Relaxed crystal structures

Ni7PtSi8 (P-1), relaxed in r2SCAN+rVV10:
{"group": "P-1", "cell": {"a": 7.634, "b": 7.652, "c": 8.486, "alpha": 114.3, "beta": 114.23, "gamma": 94.95}, "sites": [["Ni", "2i", 0.0287, 0.3394, 0.3762], ["Ni", "2i", 0.1635, 0.9694, 0.625], ["Ni", "2i", 0.2247, 0.9139, 0.1265], ["Ni", "2i", 0.2784, 0.5909, 0.8706], ["Ni", "2i", 0.3424, 0.5294, 0.3792], ["Ni", "2i", 0.4131, 0.2203, 0.1277], ["Ni", "2i", 0.4687, 0.1571, 0.6195], ["Pt", "2i", 0.0912, 0.2802, 0.8743], ["Si", "2i", 0.0659, 0.6378, 0.3859], ["Si", "2i", 0.112, 0.1904, 0.1305], ["Si", "2i", 0.1411, 0.067, 0.3816], ["Si", "2i", 0.2115, 0.6208, 0.1369], ["Si", "2i", 0.307, 0.8893, 0.8758], ["Si", "2i", 0.3623, 0.4453, 0.6255], ["Si", "2i", 0.4023, 0.3052, 0.8744], ["Si", "2i", 0.4432, 0.8612, 0.6255]]}

La3Pt8Ga3 (C2/m), relaxed in r2SCAN+rVV10:
{"group": "C2/m", "cell": {"a": 16.099, "b": 4.344, "c": 9.051, "beta": 121.54}, "sites": [["La", "2a", 0, 0, 0], ["La", "4i", 0.2945, 0, 0.3359], ["Pt", "4i", 0.1112, 0, 0.3842], ["Pt", "4i", 0.1307, 0, 0.8343], ["Pt", "4i", 0.3549, 0, 0.7577], ["Pt", "4i", 0.4925, 0, 0.319], ["Ga", "2c", 0, 0, 0.5], ["Ga", "4i", 0.3217, 0, 0.9967]]}

HfPt (Cmcm), relaxed in r2SCAN+rVV10:
{"group": "Cmcm", "cell": {"a": 3.36, "b": 10.287, "c": 4.271}, "sites": [["Hf", "4c", 0, 0.1422, 0.25], ["Pt", "4c", 0, 0.4076, 0.25]]}

KPt4Ge2 (P42/mnm), relaxed in r2SCAN+rVV10:
{"group": "P4_2/mnm", "cell": {"a": 7.871, "c": 3.939}, "sites": [["K", "2a", 0, 0, 0], ["Pt", "8i", 0.1638, 0.5832, 0], ["Ge", "4f", 0.2742, 0.2742, 0]]}

Mo3Pt (Pm-3n), relaxed in r2SCAN+rVV10:
{"group": "Pm-3n", "cell": {"a": 4.972}, "sites": [["Mo", "6c", 0.25, 0, 0.5], ["Pt", "2a", 0, 0, 0]]}

Mo (Im-3m), relaxed in r2SCAN+rVV10:
{"group": "Im-3m", "cell": {"a": 3.144}, "sites": [["Mo", "2a", 0, 0, 0]]}

Mo (Pm-3n), relaxed in r2SCAN+rVV10:
{"group": "Pm-3n", "cell": {"a": 5.016}, "sites": [["Mo", "6c", 0.25, 0, 0.5], ["Mo", "2a", 0, 0, 0]]}

BaPt4Ge2 (P42/mnm), relaxed in r2SCAN+rVV10:
{"group": "P4_2/mnm", "cell": {"a": 8.03, "c": 3.954}, "sites": [["Ba", "2a", 0, 0, 0], ["Pt", "8i", 0.1638, 0.5841, 0], ["Ge", "4f", 0.2756, 0.2756, 0]]}

BaPt4GaGe (Cmmm), relaxed in r2SCAN+rVV10:
{"group": "Cmmm", "cell": {"a": 11.35, "b": 11.246, "c": 3.986}, "sites": [["Ba", "2a", 0, 0, 0], ["Ba", "2c", 0.5, 0, 0.5], ["Pt", "8p", 0.3725, 0.2119, 0], ["Pt", "8q", 0.289, 0.3733, 0.5], ["Ge", "4g", 0.2762, 0, 0], ["Ga", "4j", 0, 0.2269, 0.5]]}

La3Pt8Ga3 (Pnnm), relaxed in r2SCAN+rVV10:
{"group": "Pnnm", "cell": {"a": 13.248, "b": 9.194, "c": 4.369}, "sites": [["La", "2a", 0, 0, 0], ["La", "4g", 0.2962, -0.001, 0], ["Pt", "4g", 0.1202, 0.2771, 0], ["Pt", "4g", 0.1298, 0.7098, 0], ["Pt", "4g", 0.3438, 0.3905, 0], ["Pt", "4g", 0.5033, 0.8273, 0], ["Ga", "2c", 0, 0.5, 0], ["Ga", "4g", 0.3315, 0.6602, 0]]}
